Relaxed structures from a DFT study of aniline adsorbed on TiN(111), with a full layer of NH in the places of the next N

They can include metastable forms and reference structures, such as a clean host or a free molecule. Learned potentials proposed many of the starting structures, and made any amorphous part.

A slab (C6H19N49O12Ti48), relaxed in r2SCAN+rVV10 with the first 48 atoms held:
134
Lattice="10.3475 0 0 -5.1737 8.9612 0 0 0 31" pbc="T T F"
O 1.725 0 5
O 6.898 0 5
O -0.862 1.494 5
O 4.311 1.494 5
O 1.725 2.987 5
O 6.898 2.987 5
O -0.862 4.481 5
O 4.311 4.481 5
O -3.449 5.974 5
O 1.725 5.974 5
O -0.862 7.468 5
O 4.311 7.468 5
Ti 3.449 0 5.95
Ti 8.623 0 5.95
Ti 0.862 1.494 5.95
Ti 6.036 1.494 5.95
Ti -1.725 2.987 5.95
Ti 3.449 2.987 5.95
Ti 0.862 4.481 5.95
Ti 6.036 4.481 5.95
Ti -1.725 5.974 5.95
Ti 3.449 5.974 5.95
Ti -4.311 7.468 5.95
Ti 0.862 7.468 5.95
N 0 0 7.17
N 5.174 0 7.17
N 2.587 1.494 7.17
N 7.761 1.494 7.17
N 0 2.987 7.17
N 5.174 2.987 7.17
N -2.587 4.481 7.17
N 2.587 4.481 7.17
N 0 5.974 7.17
N 5.174 5.974 7.17
N -2.587 7.468 7.17
N 2.587 7.468 7.17
Ti 1.725 0 8.389
Ti 6.898 0 8.389
Ti -0.862 1.494 8.389
Ti 4.311 1.494 8.389
Ti 1.725 2.987 8.389
Ti 6.898 2.987 8.389
Ti -0.862 4.481 8.389
Ti 4.311 4.481 8.389
Ti -3.449 5.974 8.389
Ti 1.725 5.974 8.389
Ti -0.862 7.468 8.389
Ti 4.311 7.468 8.389
N 3.448 0 9.61
N 8.623 0 9.611
N 0.861 1.493 9.612
N 6.037 1.495 9.608
N -1.724 2.988 9.611
N 3.449 2.987 9.611
N 0.863 4.479 9.611
N 6.036 4.482 9.611
N -1.725 5.974 9.61
N 3.45 5.974 9.611
N -4.312 7.468 9.612
N 0.863 7.467 9.608
Ti 0 0.001 10.842
Ti 5.178 0.001 10.826
Ti 2.584 1.494 10.837
Ti 7.761 1.496 10.833
Ti -0.001 2.988 10.84
Ti 5.176 2.988 10.831
Ti -2.586 4.482 10.835
Ti 2.588 4.48 10.837
Ti 0.002 5.975 10.831
Ti 5.173 5.975 10.84
Ti -2.589 7.469 10.836
Ti 2.587 7.466 10.833
N 6.897 0 12.046
N 4.313 1.495 12.043
N -0.861 7.467 12.042
N 1.721 0 12.058
N -0.861 1.495 12.055
N 1.723 2.987 12.056
N 6.898 2.988 12.051
N -0.862 4.48 12.052
N 4.312 4.482 12.052
N 1.724 5.974 12.051
N 6.896 5.975 12.055
N 4.313 7.467 12.055
Ti 3.454 0.004 13.268
Ti 8.619 0.004 13.276
Ti 0.871 1.498 13.304
Ti 6.032 1.495 13.279
Ti 3.452 3.001 13.278
Ti 8.622 2.983 13.287
Ti 0.863 4.486 13.286
Ti 6.037 4.482 13.287
Ti -1.722 5.968 13.277
Ti 3.449 5.986 13.288
Ti -4.303 7.471 13.304
Ti 0.858 7.473 13.279
N 5.167 0.001 14.345
N 2.594 1.498 14.347
N -2.579 7.466 14.347
N 10.345 0.001 14.363
N 7.756 1.49 14.356
N -0.001 2.988 14.364
N 5.17 2.985 14.355
N -2.586 4.478 14.357
N 2.587 4.485 14.357
N -0.004 5.978 14.355
N 5.173 5.975 14.364
N 2.582 7.473 14.357
H 2.734 1.471 15.351
H 7.707 1.465 15.37
H 5.167 2.93 15.369
H -0.028 3.011 15.377
H 2.584 4.475 15.372
H 7.759 4.468 15.371
H 5.147 5.931 15.377
H -0.009 6.011 15.369
H -2.436 7.465 15.35
H 2.532 7.479 15.37
H 0.006 8.951 15.36
H 5.062 8.952 15.371
H 1.421 0.812 16.996
H -3.754 8.115 16.992
N -3.372 8.943 17.428
C -1.989 8.943 17.545
C 3.896 1.185 17.63
H 3.356 2.126 17.58
H -1.817 6.797 17.574
C -1.278 7.739 17.626
C 5.275 1.18 17.78
H 5.805 2.124 17.843
H 0.632 6.8 17.836
C 0.102 7.744 17.777
C 0.805 8.943 17.852
H 1.881 8.943 17.973

A slab (C6H19N49O12Ti48), relaxed in r2SCAN+rVV10 with the first 48 atoms held:
134
Lattice="10.3475 0 0 -5.1737 8.9612 0 0 0 31" pbc="T T F"
O 1.725 0 5
O 6.898 0 5
O -0.862 1.494 5
O 4.311 1.494 5
O 1.725 2.987 5
O 6.898 2.987 5
O -0.862 4.481 5
O 4.311 4.481 5
O -3.449 5.974 5
O 1.725 5.974 5
O -0.862 7.468 5
O 4.311 7.468 5
Ti 3.449 0 5.95
Ti 8.623 0 5.95
Ti 0.862 1.494 5.95
Ti 6.036 1.494 5.95
Ti -1.725 2.987 5.95
Ti 3.449 2.987 5.95
Ti 0.862 4.481 5.95
Ti 6.036 4.481 5.95
Ti -1.725 5.974 5.95
Ti 3.449 5.974 5.95
Ti -4.311 7.468 5.95
Ti 0.862 7.468 5.95
N 0 0 7.17
N 5.174 0 7.17
N 2.587 1.494 7.17
N 7.761 1.494 7.17
N 0 2.987 7.17
N 5.174 2.987 7.17
N -2.587 4.481 7.17
N 2.587 4.481 7.17
N 0 5.974 7.17
N 5.174 5.974 7.17
N -2.587 7.468 7.17
N 2.587 7.468 7.17
Ti 1.725 0 8.389
Ti 6.898 0 8.389
Ti -0.862 1.494 8.389
Ti 4.311 1.494 8.389
Ti 1.725 2.987 8.389
Ti 6.898 2.987 8.389
Ti -0.862 4.481 8.389
Ti 4.311 4.481 8.389
Ti -3.449 5.974 8.389
Ti 1.725 5.974 8.389
Ti -0.862 7.468 8.389
Ti 4.311 7.468 8.389
N 3.449 0 9.61
N 8.623 0 9.611
N 0.861 1.494 9.611
N 6.036 1.494 9.609
N -1.725 2.988 9.611
N 3.449 2.988 9.609
N 0.862 4.481 9.611
N 6.037 4.482 9.61
N -1.724 5.975 9.611
N 3.45 5.975 9.611
N -4.311 7.468 9.611
N 0.863 7.467 9.611
Ti 0 0.001 10.838
Ti 5.174 -0.001 10.832
Ti 2.585 1.494 10.832
Ti 7.761 1.494 10.834
Ti -0.001 2.988 10.836
Ti 5.174 2.99 10.83
Ti -2.586 4.483 10.836
Ti 2.587 4.482 10.835
Ti 0.001 5.975 10.837
Ti 5.175 5.976 10.836
Ti -2.586 7.469 10.836
Ti 2.588 7.467 10.837
N 4.311 1.494 12.044
N 1.723 2.987 12.05
N 6.899 2.988 12.049
N 4.312 4.482 12.049
N 1.724 0 12.052
N 6.899 -0.001 12.051
N -0.862 1.494 12.054
N -0.863 4.481 12.054
N -3.45 5.975 12.053
N 1.724 5.975 12.054
N -0.862 7.468 12.052
N 4.311 7.468 12.055
Ti 3.45 0.004 13.281
Ti 8.624 0.007 13.29
Ti 0.869 1.497 13.287
Ti 6.039 1.498 13.277
Ti -1.722 2.987 13.289
Ti 3.452 2.99 13.274
Ti 0.865 4.486 13.286
Ti 6.036 4.48 13.284
Ti -1.724 5.977 13.285
Ti 3.449 5.978 13.287
Ti -4.31 7.469 13.287
Ti 0.861 7.475 13.289
N 2.59 1.496 14.349
N 5.173 2.984 14.343
N 0.002 0 14.359
N 5.174 0.005 14.35
N 7.759 1.495 14.351
N 0.003 2.988 14.359
N 2.588 4.48 14.355
N 7.759 4.479 14.359
N -0.001 5.976 14.359
N 5.173 5.972 14.36
N -2.586 7.469 14.357
N 2.586 7.47 14.36
H 5.144 0.052 15.364
H 2.632 1.511 15.363
H 7.696 1.491 15.366
H 0 2.973 15.374
H 5.143 2.96 15.357
H 2.6 4.428 15.368
H 7.745 4.466 15.373
H -0.006 5.966 15.373
H 5.168 5.953 15.374
H -2.581 7.474 15.372
H 2.579 7.461 15.375
H 5.173 8.959 15.374
N 7.216 1.552 17.651
C 5.846 1.753 17.747
C 5.315 3.048 17.749
H 5.986 3.901 17.718
H 2.929 0.015 17.786
C 4.966 0.664 17.769
C 3.594 0.871 17.783
C 3.068 2.16 17.779
H 1.996 2.317 17.779
C 3.94 3.243 17.764
H 3.551 4.255 17.756
H 0.192 8.616 17.763
H 7.554 0.657 17.966
H 7.796 2.317 17.957

A slab (C6H19N49O12Ti48), relaxed in r2SCAN+rVV10 with the first 48 atoms held:
134
Lattice="10.3475 0 0 -5.1737 8.9612 0 0 0 31" pbc="T T F"
O 1.725 0 5
O 6.898 0 5
O -0.862 1.494 5
O 4.311 1.494 5
O 1.725 2.987 5
O 6.898 2.987 5
O -0.862 4.481 5
O 4.311 4.481 5
O -3.449 5.974 5
O 1.725 5.974 5
O -0.862 7.468 5
O 4.311 7.468 5
Ti 3.449 0 5.95
Ti 8.623 0 5.95
Ti 0.862 1.494 5.95
Ti 6.036 1.494 5.95
Ti -1.725 2.987 5.95
Ti 3.449 2.987 5.95
Ti 0.862 4.481 5.95
Ti 6.036 4.481 5.95
Ti -1.725 5.974 5.95
Ti 3.449 5.974 5.95
Ti -4.311 7.468 5.95
Ti 0.862 7.468 5.95
N 0 0 7.17
N 5.174 0 7.17
N 2.587 1.494 7.17
N 7.761 1.494 7.17
N 0 2.987 7.17
N 5.174 2.987 7.17
N -2.587 4.481 7.17
N 2.587 4.481 7.17
N 0 5.974 7.17
N 5.174 5.974 7.17
N -2.587 7.468 7.17
N 2.587 7.468 7.17
Ti 1.725 0 8.389
Ti 6.898 0 8.389
Ti -0.862 1.494 8.389
Ti 4.311 1.494 8.389
Ti 1.725 2.987 8.389
Ti 6.898 2.987 8.389
Ti -0.862 4.481 8.389
Ti 4.311 4.481 8.389
Ti -3.449 5.974 8.389
Ti 1.725 5.974 8.389
Ti -0.862 7.468 8.389
Ti 4.311 7.468 8.389
N 3.45 0.001 9.612
N 8.623 0 9.611
N 0.864 1.494 9.612
N 6.036 1.493 9.611
N -1.723 2.986 9.611
N 3.449 2.986 9.612
N 0.862 4.48 9.611
N 6.037 4.48 9.608
N -1.724 5.975 9.61
N 3.448 5.974 9.608
N -4.311 7.469 9.61
N 0.861 7.468 9.611
Ti 0.002 0.003 10.837
Ti 5.175 0.002 10.84
Ti 2.587 1.495 10.842
Ti 7.762 1.493 10.836
Ti 0.001 2.988 10.84
Ti 5.176 2.987 10.832
Ti -2.586 4.479 10.83
Ti 2.586 4.483 10.833
Ti 0 5.975 10.836
Ti 5.172 5.971 10.826
Ti -2.585 7.471 10.836
Ti 2.586 7.467 10.832
N 4.312 4.482 12.046
N -3.449 5.973 12.041
N 4.31 7.467 12.043
N 1.727 0.003 12.058
N 6.898 0 12.052
N -0.86 1.495 12.056
N 4.312 1.492 12.056
N 1.724 2.986 12.056
N 6.899 2.987 12.05
N -0.861 4.479 12.052
N 1.726 5.974 12.052
N -0.861 7.47 12.055
Ti 8.616 0.007 13.278
Ti 0.861 1.491 13.305
Ti 6.033 1.504 13.288
Ti -1.724 2.993 13.287
Ti 3.455 2.995 13.276
Ti 0.874 4.482 13.287
Ti 6.04 4.49 13.276
Ti -1.714 5.972 13.277
Ti 3.457 5.982 13.28
Ti -4.31 7.468 13.268
Ti 0.867 7.47 13.286
Ti -1.724 8.958 13.305
N 5.18 5.978 14.344
N -2.587 7.459 14.345
N 5.175 0.001 14.364
N 2.589 1.497 14.363
N 7.758 1.496 14.357
N 0.002 2.988 14.363
N 5.174 2.994 14.355
N -2.586 4.485 14.353
N 2.594 4.483 14.357
N 0.004 5.972 14.356
N 2.592 7.47 14.357
N 5.168 8.956 14.35
H -2.677 7.326 15.346
H 7.751 1.486 15.372
H 2.632 1.584 15.372
H -0.024 3.012 15.378
H 5.182 3.039 15.37
H 2.622 4.497 15.372
H 7.707 4.507 15.366
H -0.005 5.959 15.371
H 5.166 5.953 15.359
H 2.614 7.437 15.371
H 5.098 8.813 15.351
H 0.041 8.956 15.378
H 1.158 0.579 16.989
H -2.525 8.821 16.982
N -3.433 8.839 17.424
C -4.031 7.593 17.548
C -3.251 6.431 17.627
H -2.17 6.513 17.567
C 4.924 7.47 17.643
H 4.306 8.361 17.596
H 7.122 4.304 17.843
C 6.498 5.19 17.783
C 4.336 6.222 17.797
C 5.114 5.071 17.865
H 3.256 6.151 17.864
H 4.65 4.1 17.988

A slab (C6H19N49O12Ti48), relaxed in r2SCAN+rVV10 with the first 48 atoms held:
134
Lattice="10.3475 0 0 -5.1737 8.9612 0 0 0 31" pbc="T T F"
O 1.725 0 5
O 6.898 0 5
O -0.862 1.494 5
O 4.311 1.494 5
O 1.725 2.987 5
O 6.898 2.987 5
O -0.862 4.481 5
O 4.311 4.481 5
O -3.449 5.974 5
O 1.725 5.974 5
O -0.862 7.468 5
O 4.311 7.468 5
Ti 3.449 0 5.95
Ti 8.623 0 5.95
Ti 0.862 1.494 5.95
Ti 6.036 1.494 5.95
Ti -1.725 2.987 5.95
Ti 3.449 2.987 5.95
Ti 0.862 4.481 5.95
Ti 6.036 4.481 5.95
Ti -1.725 5.974 5.95
Ti 3.449 5.974 5.95
Ti -4.311 7.468 5.95
Ti 0.862 7.468 5.95
N 0 0 7.17
N 5.174 0 7.17
N 2.587 1.494 7.17
N 7.761 1.494 7.17
N 0 2.987 7.17
N 5.174 2.987 7.17
N -2.587 4.481 7.17
N 2.587 4.481 7.17
N 0 5.974 7.17
N 5.174 5.974 7.17
N -2.587 7.468 7.17
N 2.587 7.468 7.17
Ti 1.725 0 8.389
Ti 6.898 0 8.389
Ti -0.862 1.494 8.389
Ti 4.311 1.494 8.389
Ti 1.725 2.987 8.389
Ti 6.898 2.987 8.389
Ti -0.862 4.481 8.389
Ti 4.311 4.481 8.389
Ti -3.449 5.974 8.389
Ti 1.725 5.974 8.389
Ti -0.862 7.468 8.389
Ti 4.311 7.468 8.389
N 3.448 0 9.612
N 8.624 0.001 9.609
N 0.863 1.494 9.612
N 6.036 1.494 9.61
N -1.724 2.989 9.611
N 3.45 2.986 9.611
N 0.862 4.481 9.61
N 6.037 4.481 9.612
N -1.726 5.975 9.612
N 3.45 5.974 9.609
N -4.311 7.468 9.612
N 0.861 7.468 9.608
Ti 0.002 0.002 10.835
Ti 5.175 0.001 10.833
Ti 2.587 1.494 10.841
Ti 7.761 1.497 10.831
Ti 0 2.991 10.836
Ti 5.174 2.985 10.837
Ti -2.587 4.482 10.84
Ti 2.587 4.479 10.831
Ti 0.001 5.976 10.833
Ti 5.176 5.974 10.836
Ti -2.589 7.469 10.842
Ti 2.585 7.468 10.825
N 6.897 0.001 12.044
N -0.861 1.496 12.049
N 4.312 4.479 12.049
N 1.723 5.974 12.045
N 4.314 7.468 12.044
N 1.724 0 12.06
N 4.312 1.495 12.053
N 1.724 2.987 12.054
N 6.898 2.988 12.054
N -0.861 4.481 12.053
N -3.45 5.976 12.059
N -0.861 7.468 12.051
Ti 3.458 0.009 13.286
Ti 0.866 1.493 13.292
Ti 6.037 1.501 13.285
Ti 3.451 3 13.287
Ti 8.624 2.982 13.287
Ti 0.863 4.481 13.284
Ti 6.04 4.49 13.293
Ti -1.716 5.973 13.285
Ti 3.445 5.984 13.267
Ti -4.304 7.472 13.304
Ti 0.864 7.471 13.279
Ti 3.444 8.96 13.264
N 2.589 7.469 14.339
N 5.178 0 14.359
N 10.343 0 14.351
N 2.59 1.498 14.359
N 7.762 1.489 14.353
N -0.001 2.985 14.36
N 5.173 2.992 14.36
N -2.583 4.479 14.359
N 2.588 4.487 14.354
N 0.004 5.976 14.358
N 5.17 5.976 14.353
N -2.579 7.469 14.359
H 7.764 1.422 15.366
H 2.603 1.514 15.373
H -0.006 2.991 15.375
H 5.17 2.967 15.374
H 7.775 4.445 15.372
H 2.588 4.532 15.368
H 0.041 5.985 15.373
H 5.021 5.969 15.355
H -2.503 7.458 15.37
H 2.569 7.46 15.354
H 0.043 8.931 15.372
H 5.012 8.951 15.352
H -4.022 8.341 17.044
H 6.328 6.683 17.056
N 5.938 7.514 17.476
H 9.547 0.696 17.583
H 4.384 5.367 17.609
C 3.842 6.307 17.645
C 4.552 7.512 17.566
C 3.836 8.715 17.631
H 7.094 0.688 17.805
H 1.931 5.365 17.829
C 2.46 6.31 17.773
C 1.752 7.507 17.828
C 2.454 8.706 17.759
H 0.673 7.505 17.928

A slab (C6H19N49O12Ti48), relaxed in rev-vdW-DF2 with the first 48 atoms held:
134
Lattice="10.362 0 0 -5.181 8.9737 0 0 0 31.0434" pbc="T T F"
O 1.727 0 5.007
O 6.908 0 5.007
O -0.863 1.496 5.007
O 4.317 1.496 5.007
O 1.727 2.991 5.007
O 6.908 2.991 5.007
O -0.863 4.487 5.007
O 4.317 4.487 5.007
O -3.454 5.982 5.007
O 1.727 5.982 5.007
O -0.863 7.479 5.007
O 4.317 7.479 5.007
Ti 3.454 0 5.958
Ti 8.635 0 5.958
Ti 0.863 1.496 5.958
Ti 6.045 1.496 5.958
Ti -1.727 2.991 5.958
Ti 3.454 2.991 5.958
Ti 0.863 4.487 5.958
Ti 6.045 4.487 5.958
Ti -1.727 5.982 5.958
Ti 3.454 5.982 5.958
Ti -4.317 7.479 5.958
Ti 0.863 7.479 5.958
N 0 0 7.18
N 5.181 0 7.18
N 2.591 1.496 7.18
N 7.772 1.496 7.18
N 0 2.991 7.18
N 5.181 2.991 7.18
N -2.591 4.487 7.18
N 2.591 4.487 7.18
N 0 5.982 7.18
N 5.181 5.982 7.18
N -2.591 7.479 7.18
N 2.591 7.479 7.18
Ti 1.727 0 8.401
Ti 6.908 0 8.401
Ti -0.863 1.496 8.401
Ti 4.317 1.496 8.401
Ti 1.727 2.991 8.401
Ti 6.908 2.991 8.401
Ti -0.863 4.487 8.401
Ti 4.317 4.487 8.401
Ti -3.454 5.982 8.401
Ti 1.727 5.982 8.401
Ti -0.863 7.479 8.401
Ti 4.317 7.479 8.401
N 3.453 0.001 9.623
N 8.635 0.001 9.624
N 0.863 1.496 9.625
N 6.045 1.497 9.622
N -1.726 2.992 9.624
N 3.454 2.992 9.624
N 0.864 4.486 9.624
N 6.045 4.489 9.624
N -1.727 5.983 9.624
N 3.454 5.983 9.624
N -4.318 7.479 9.625
N 0.864 7.478 9.622
Ti 5.183 0.002 10.845
Ti 7.773 1.498 10.85
Ti 5.183 2.994 10.849
Ti 0.002 5.983 10.849
Ti -0.001 0.002 10.854
Ti 2.589 1.497 10.851
Ti 0 2.993 10.854
Ti -2.59 4.489 10.852
Ti 2.591 4.487 10.853
Ti 5.181 5.984 10.854
Ti -2.592 7.48 10.851
Ti 2.592 7.479 10.85
N 1.725 0.001 12.07
N 6.908 0.001 12.063
N -0.863 1.496 12.071
N 4.318 1.497 12.061
N 1.726 2.992 12.071
N 6.908 2.992 12.067
N -0.863 4.487 12.069
N 4.318 4.488 12.069
N -3.455 5.983 12.071
N 1.727 5.983 12.068
N -0.863 7.478 12.062
N 4.318 7.479 12.071
Ti 3.459 0.003 13.289
Ti 8.634 0.003 13.299
Ti 0.868 1.5 13.309
Ti 6.043 1.496 13.293
Ti 3.456 2.998 13.298
Ti 8.634 2.99 13.302
Ti 0.864 4.492 13.303
Ti 6.044 4.488 13.303
Ti -1.726 5.982 13.298
Ti 3.454 5.99 13.302
Ti -4.313 7.48 13.309
Ti 0.862 7.483 13.294
N -0.001 0.001 14.386
N 5.176 0.001 14.369
N 2.595 1.497 14.377
N 7.768 1.494 14.383
N -0.001 2.992 14.387
N 5.179 2.99 14.381
N -2.591 4.485 14.384
N 2.59 4.49 14.384
N -0.002 5.986 14.381
N 5.18 5.983 14.387
N -2.586 7.479 14.377
N 2.587 7.482 14.383
H 2.674 1.461 15.397
H 7.728 1.475 15.406
H 5.174 2.94 15.404
H -0.02 3.005 15.411
H 2.59 4.48 15.408
H 7.77 4.48 15.408
H -0.009 6.019 15.405
H 5.164 5.956 15.411
H -2.508 7.496 15.398
H 2.548 7.486 15.406
H 0.01 8.967 15.392
H 5.143 8.969 15.409
H 1.396 0.892 17.419
H -3.801 8.179 17.409
C 3.227 0.028 17.745
N 1.836 0.042 17.766
C 3.959 1.229 17.763
C 5.351 1.208 17.788
H 3.425 2.184 17.76
H 5.9 2.153 17.798
H -1.803 6.843 17.753
H 0.673 6.819 17.79
C -1.248 7.785 17.759
C 0.144 7.776 17.784
C 0.868 8.971 17.797
H 1.959 8.959 17.813

A slab (C6H19N49O12Ti48), relaxed in vdW-DF2 with the first 48 atoms held:
134
Lattice="10.6041 0 0 -5.3021 9.1834 0 0 0 31.7688" pbc="T T F"
O 1.768 0 5.124
O 7.069 0 5.124
O -0.883 1.531 5.124
O 4.418 1.531 5.124
O 1.768 3.061 5.124
O 7.069 3.061 5.124
O -0.883 4.592 5.124
O 4.418 4.592 5.124
O -3.535 6.122 5.124
O 1.768 6.122 5.124
O -0.883 7.653 5.124
O 4.418 7.653 5.124
Ti 3.534 0 6.098
Ti 8.837 0 6.098
Ti 0.883 1.531 6.098
Ti 6.186 1.531 6.098
Ti -1.768 3.061 6.098
Ti 3.534 3.061 6.098
Ti 0.883 4.592 6.098
Ti 6.186 4.592 6.098
Ti -1.768 6.122 6.098
Ti 3.534 6.122 6.098
Ti -4.418 7.653 6.098
Ti 0.883 7.653 6.098
N 0 0 7.348
N 5.302 0 7.348
N 2.651 1.531 7.348
N 7.953 1.531 7.348
N 0 3.061 7.348
N 5.302 3.061 7.348
N -2.651 4.592 7.348
N 2.651 4.592 7.348
N 0 6.122 7.348
N 5.302 6.122 7.348
N -2.651 7.653 7.348
N 2.651 7.653 7.348
Ti 1.768 0 8.597
Ti 7.069 0 8.597
Ti -0.883 1.531 8.597
Ti 4.418 1.531 8.597
Ti 1.768 3.061 8.597
Ti 7.069 3.061 8.597
Ti -0.883 4.592 8.597
Ti 4.418 4.592 8.597
Ti -3.535 6.122 8.597
Ti 1.768 6.122 8.597
Ti -0.883 7.653 8.597
Ti 4.418 7.653 8.597
N 3.535 0 9.847
N 8.837 0 9.848
N 0.883 1.531 9.847
N 6.186 1.531 9.846
N -1.767 3.062 9.848
N 3.535 3.062 9.846
N 0.884 4.592 9.848
N 6.186 4.593 9.848
N -1.767 6.122 9.848
N 3.535 6.123 9.848
N -4.418 7.653 9.848
N 0.884 7.652 9.847
Ti 0 0.001 11.105
Ti 5.305 -0.001 11.1
Ti 2.649 1.533 11.1
Ti 7.954 1.532 11.102
Ti -0.001 3.063 11.104
Ti 5.303 3.063 11.1
Ti -2.65 4.593 11.106
Ti 2.652 4.593 11.102
Ti 0.002 6.123 11.105
Ti 5.303 6.125 11.105
Ti -2.65 7.653 11.103
Ti 2.653 7.653 11.104
N 1.766 0 12.345
N 7.07 -0.001 12.345
N -0.883 1.531 12.348
N 4.418 1.531 12.339
N 1.767 3.061 12.345
N 7.07 3.062 12.346
N -0.884 4.592 12.348
N 4.419 4.592 12.346
N -3.535 6.122 12.349
N 1.768 6.123 12.347
N -0.883 7.651 12.345
N 4.419 7.653 12.349
Ti 3.538 0.006 13.604
Ti 8.837 0.003 13.615
Ti 0.89 1.532 13.618
Ti 6.188 1.536 13.608
Ti -1.763 3.062 13.617
Ti 3.537 3.065 13.612
Ti 0.887 4.592 13.612
Ti 6.186 4.592 13.618
Ti -1.766 6.123 13.619
Ti 3.533 6.125 13.616
Ti -4.418 7.654 13.62
Ti 0.882 7.66 13.619
N 0.002 0 14.699
N 5.3 0.003 14.683
N 2.655 1.53 14.687
N 7.952 1.53 14.696
N 0.002 3.06 14.698
N 5.301 3.059 14.689
N -2.651 4.59 14.699
N 2.651 4.591 14.696
N -0.001 6.124 14.7
N 5.301 6.122 14.699
N -2.651 7.655 14.689
N 2.649 7.654 14.699
H 5.293 0.038 15.702
H 10.594 0.006 15.719
H 2.68 1.523 15.706
H 7.93 1.525 15.715
H 5.278 3.025 15.708
H 0.003 3.053 15.718
H 2.659 4.568 15.716
H 7.944 4.57 15.719
H 0.027 6.099 15.72
H 5.287 6.107 15.719
H -2.625 7.681 15.706
H 2.649 7.651 15.718
H -1.298 7.071 17.828
H -2.874 7.623 17.987
C 5.238 0.182 18.2
C 5.693 1.503 18.229
H 6.76 1.696 18.209
H 0.645 8.545 18.17
C -1.447 9.087 18.221
H 1.882 0.781 18.286
C 2.948 0.981 18.27
C 3.415 2.298 18.3
C 4.789 2.571 18.279
H 2.7 3.112 18.335
H 5.147 3.593 18.306
N -1.907 7.759 18.253
